Orthorhombic Y2CrFeIn from first principles

Y2CrFeIn was built from Y2Fe2In (Cmmm; itself a constructed crystal) by making a 2 + 2 superlattice of Fe and Cr (100) planes (on the ordered crystal's own axes).

Method
We optimised the atoms and lattice with plane-wave r2SCAN in our DFT code, keeping the symmetry. For comparison we relaxed it with the hybrid HSE06 (our DFT code) and PBEsol (our DFT code).

Computing times, on virtual CPUs of a shared AMD EPYC server
Method | k-points | One run
r2SCAN (our DFT code) | 7×4×2 | 84 s on 2 CPUs
r2SCAN (GPAW) | 7×4×2 | not given
PBEsol (our DFT code) | 7×4×2 | 1.9 min on 1 CPU
HSE06 (our DFT code) | 7×4×2 | 2.6 min on 8 CPUs
One run is the wall time to compute the 20-atom cell from scratch, at fixed geometry with those k-points, plus any analysis of its bands, orbitals and charges, which differs between methods.

The properties listed below are for a state with no moment on Cr or Fe. HSE06 tends to make a metal's bands too wide and its moments too large, so a GGA is often nearer to measurement. The density of states is a broadened average over interpolated bands, and can be 20% or more from the value at the Fermi level itself.

Structure
data_Y2CrFeIn
_symmetry_space_group_name_H-M 'Pmma'
_symmetry_Int_Tables_number 51
_cell_length_a 13.733
_cell_length_b 4.427
_cell_length_c 6.972
_cell_angle_alpha 90
_cell_angle_beta 90
_cell_angle_gamma 90
loop_
_atom_site_label
_atom_site_fract_x
_atom_site_fract_y
_atom_site_fract_z
Cr1 0.5476 0.5 0.1185
Fe1 0.0399 0.5 0.3675
Y1 0.1128 0 0.133
Y2 0.1131 0 0.6198
In1 0.75 0.5 0.1284
In2 0.25 0.5 0.3815

Properties
Property | r2SCAN | HSE06 | PBEsol
Formation energy (eV/atom) | 0.095 | 0.454 | −0.070
Volume per atom (Å³) | 21.20 | 21.04 | 20.47
Bulk modulus (GPa) | n/a | n/a | 84
Density of states within 0.4 eV of E_F (states/eV per atom) | 0.90 | 0.58 | 1.03
Shear modulus (GPa) | n/a | n/a | 32
Debye temperature from elasticity (K) | n/a | n/a | 271

It has no band gap in r2SCAN. It has none in HSE06 either.

Stability
At 0 K, PBEsol finds no imaginary vibration at the zone centre. In r2SCAN it is unstable against its elements.